Relaxed structures: Ti10PdSb5

One point defect at a time was put into Ti10PdSb5: Ti vacancy (6-fold site); Ti-on-Sb antisite (next to 2 Pd and 8 Ti); Sb vacancy (next to 10 Ti). The perfect cell has 32 atoms. Its lattice was held, and the atoms relaxed.

Ti10PdSb5 (C2), relaxed in r2SCAN:
{"group": "C2", "cell": {"a": 11.74, "b": 10.493, "c": 5.267, "beta": 116.65}, "sites": [["Pd", "2a", 0, 0, 0], ["Sb", "2b", 0, 0.9999, 0.5], ["Sb", "4c", 0.1635, 0.3365, 0.9136], ["Sb", "4c", 0.1635, 0.6635, 0.4136], ["Ti", "2a", 0, 0.5, 0], ["Ti", "2b", 0, 0.5, 0.5], ["Ti", "4c", 0.0766, 0.2244, 0.3244], ["Ti", "4c", 0.0766, 0.7755, 0.829], ["Ti", "4c", 0.2244, 0.0766, 0.9766], ["Ti", "4c", 0.2245, 0.9234, 0.4721]]}

Ti10PdSb5 (C2), relaxed in PBEsol:
{"group": "C2", "cell": {"a": 11.646, "b": 10.419, "c": 5.202, "beta": 116.53}, "sites": [["Pd", "2a", 0, 0, 0], ["Sb", "2b", 0, 0.9999, 0.5], ["Sb", "4c", 0.1638, 0.3362, 0.9139], ["Sb", "4c", 0.1639, 0.6639, 0.414], ["Ti", "2a", 0, 0.5001, 0], ["Ti", "2b", 0, 0.5, 0.5], ["Ti", "4c", 0.0763, 0.2241, 0.3246], ["Ti", "4c", 0.0763, 0.7758, 0.8283], ["Ti", "4c", 0.2241, 0.0764, 0.9759], ["Ti", "4c", 0.2242, 0.9237, 0.4723]]}

A neutral Ti vacancy (6-fold site) in Ti10PdSb5 (C2), 32-atom cell, relaxed in r2SCAN:
{"group": "C2", "cell": {"a": 11.74, "b": 10.493, "c": 10.533, "beta": 116.65}, "sites": [["Pd", "4c", 0.0039, 0, 0.7522], ["Sb", "2a", 0, 0.9975, 0], ["Sb", "2b", 0, 0.0016, 0.5], ["Sb", "4c", 0.1556, 0.6546, 0.4656], ["Sb", "4c", 0.1563, 0.3413, 0.6897], ["Sb", "4c", 0.1614, 0.3386, 0.2071], ["Sb", "4c", 0.1623, 0.6657, 0.9557], ["Ti", "2a", 0, 0.5022, 0], ["Ti", "4c", 0.0025, 0.5002, 0.7477], ["Ti", "4c", 0.0772, 0.2231, 0.9125], ["Ti", "4c", 0.0783, 0.7813, 0.6672], ["Ti", "4c", 0.0805, 0.7765, 0.1691], ["Ti", "4c", 0.0818, 0.2181, 0.411], ["Ti", "4c", 0.2194, 0.9185, 0.4857], ["Ti", "4c", 0.2202, 0.0777, 0.2335], ["Ti", "4c", 0.2264, 0.08, 0.7374], ["Ti", "4c", 0.228, 0.924, 0.9907]]}

A neutral Ti vacancy (6-fold site) in Ti10PdSb5 (C2), 32-atom cell, relaxed in PBEsol:
{"group": "C2", "cell": {"a": 11.646, "b": 10.419, "c": 10.404, "beta": 116.53}, "sites": [["Pd", "4c", 0.0039, 0.9999, 0.7523], ["Sb", "2a", 0, 0.9973, 0], ["Sb", "2b", 0, 0.0016, 0.5], ["Sb", "4c", 0.1549, 0.6534, 0.4661], ["Sb", "4c", 0.1552, 0.3416, 0.6882], ["Sb", "4c", 0.1622, 0.3383, 0.2073], ["Sb", "4c", 0.1626, 0.6669, 0.9564], ["Ti", "2a", 0, 0.5025, 0], ["Ti", "4c", 0.0028, 0.5003, 0.7498], ["Ti", "4c", 0.0767, 0.2232, 0.912], ["Ti", "4c", 0.0779, 0.7817, 0.6674], ["Ti", "4c", 0.0809, 0.7769, 0.17], ["Ti", "4c", 0.0823, 0.2169, 0.4102], ["Ti", "4c", 0.2187, 0.9178, 0.4855], ["Ti", "4c", 0.22, 0.0773, 0.233], ["Ti", "4c", 0.2263, 0.0802, 0.7364], ["Ti", "4c", 0.2284, 0.9248, 0.9918]]}

A neutral Ti-on-Sb antisite (next to 2 Pd and 8 Ti) in Ti10PdSb5 (C2), 32-atom cell, relaxed in r2SCAN:
32
Lattice="-5.2465 5.2465 2.6333 5.2465 5.2465 2.6333 0 0 -10.5333" pbc="T T T"
Pd 0.001 0.001 -10.435
Ti 0.801 2.349 -9.158
Ti 0 0 -7.9
Ti -0.812 2.33 -6.655
Sb 1.696 3.549 -6.578
Sb -1.702 6.986 -6.601
Ti -2.904 4.453 -6.518
Ti 2.913 6.069 -6.528
Ti -0.032 5.246 -5.267
Ti 0.808 2.31 -4.01
Ti 2.913 4.424 -4.006
Ti -2.904 6.04 -4.015
Sb 1.696 6.943 -3.955
Sb -1.702 3.507 -3.932
Ti -0.812 8.163 -3.878
Pd -5.245 5.246 -2.731
Ti -0.001 5.235 -2.633
Ti -2.928 4.434 -1.357
Ti 2.919 6.031 -1.368
Ti 0.801 8.144 -1.376
Ti -0.795 2.333 -1.277
Sb 1.722 3.526 -1.326
Sb -1.716 6.928 -1.297
Ti 0.033 5.246 0
Sb 5.242 5.246 0
Sb -1.716 3.565 1.297
Sb 1.722 6.967 1.326
Ti -0.795 8.16 1.277
Ti 2.919 4.462 1.368
Ti -2.928 6.059 1.357
Ti -0.001 5.258 2.633
Ti 0.808 8.183 4.01

A neutral Ti-on-Sb antisite (next to 2 Pd and 8 Ti) in Ti10PdSb5 (C2), 32-atom cell, relaxed in PBEsol:
32
Lattice="-5.2095 5.2095 2.6011 5.2095 5.2095 2.6011 0 0 -10.4045" pbc="T T T"
Ti 0.794 2.331 -9.05
Ti 0.001 0 -7.803
Pd -5.207 5.209 -7.71
Ti -0.807 2.313 -6.568
Sb 1.686 3.522 -6.498
Ti 2.894 6.024 -6.453
Sb -1.695 6.939 -6.522
Ti -2.883 4.42 -6.444
Ti -0.032 5.21 -5.202
Ti 0.798 2.293 -3.956
Ti 2.894 4.395 -3.952
Ti -2.883 5.999 -3.96
Sb -1.695 3.48 -3.882
Sb 1.686 6.897 -3.906
Ti -0.807 8.106 -3.837
Pd -5.207 5.21 -2.694
Ti -0.001 5.195 -2.597
Ti 0.794 8.088 -1.354
Ti -0.785 2.311 -1.263
Sb 1.715 3.497 -1.308
Ti -2.912 4.408 -1.338
Ti 2.903 5.986 -1.35
Sb -1.707 6.885 -1.28
Ti 0.032 5.21 0
Sb 5.206 5.21 0
Sb -1.707 3.534 1.28
Ti 2.903 4.433 1.35
Ti -2.912 6.012 1.338
Sb 1.715 6.922 1.308
Ti -0.785 8.108 1.263
Ti -0.001 5.224 2.597
Ti 0.798 8.127 3.956

A neutral Sb vacancy (next to 10 Ti) in Ti10PdSb5 (C2), 32-atom cell, relaxed in r2SCAN:
31
Lattice="-5.2465 5.2465 2.6333 5.2465 5.2465 2.6333 0 0 -10.5333" pbc="T T T"
Ti 0.824 2.333 -9.226
Pd 5.212 5.241 -7.896
Ti -0.814 2.349 -6.576
Sb 1.707 3.53 -6.588
Ti -2.872 4.453 -6.61
Ti 2.891 6.085 -6.585
Sb -1.701 7.012 -6.595
Ti -0.029 5.234 -5.282
Ti 0.775 2.341 -3.966
Ti 2.87 4.393 -3.952
Ti -2.901 6.039 -3.952
Sb 1.71 6.945 -3.965
Sb -1.75 3.5 -3.896
Ti -0.82 8.1 -3.921
Ti 0.005 5.241 -2.622
Sb -0.006 10.477 -2.636
Ti 2.887 6.027 -1.378
Ti -0.925 2.272 -1.291
Sb 1.682 3.502 -1.304
Ti -3.017 4.248 -1.328
Sb -1.774 6.861 -1.298
Ti 0.762 8.101 -1.318
Sb 5.201 5.213 -0.002
Pd -0.001 10.459 -0.006
Ti 0.27 5.508 0.054
Sb -1.62 3.623 1.267
Ti 2.807 4.54 1.348
Ti -2.931 6.051 1.345
Ti -0.759 8.068 1.265
Ti 0.238 5.497 2.593
Ti 0.853 8.17 4.003

A neutral Sb vacancy (next to 10 Ti) in Ti10PdSb5 (C2), 32-atom cell, relaxed in PBEsol:
31
Lattice="-5.2095 5.2095 2.6011 5.2095 5.2095 2.6011 0 0 -10.4045" pbc="T T T"
Ti 0.817 2.31 -9.114
Pd 5.17 5.199 -7.801
Ti -0.802 2.331 -6.499
Sb 1.704 3.506 -6.509
Ti -2.857 4.425 -6.53
Ti 2.879 6.045 -6.502
Sb -1.691 6.969 -6.515
Ti -0.022 5.204 -5.227
Ti 0.768 2.324 -3.916
Sb -1.736 3.48 -3.864
Ti 2.856 4.365 -3.902
Ti -2.882 5.998 -3.904
Sb 1.704 6.898 -3.913
Ti -0.807 8.045 -3.87
Ti 0.003 5.205 -2.585
Sb -0.005 10.403 -2.603
Ti 2.868 5.987 -1.351
Ti -0.924 2.25 -1.281
Sb 1.67 3.476 -1.287
Ti -2.996 4.214 -1.314
Sb -1.765 6.816 -1.276
Ti 0.756 8.046 -1.305
Sb 5.168 5.176 -0.003
Pd 0 10.386 -0.005
Ti 0.262 5.462 0.065
Sb -1.609 3.597 1.257
Ti 2.793 4.502 1.327
Ti -2.917 6.007 1.335
Ti -0.765 8.02 1.254
Ti 0.221 5.449 2.557
Ti 0.85 8.111 3.945
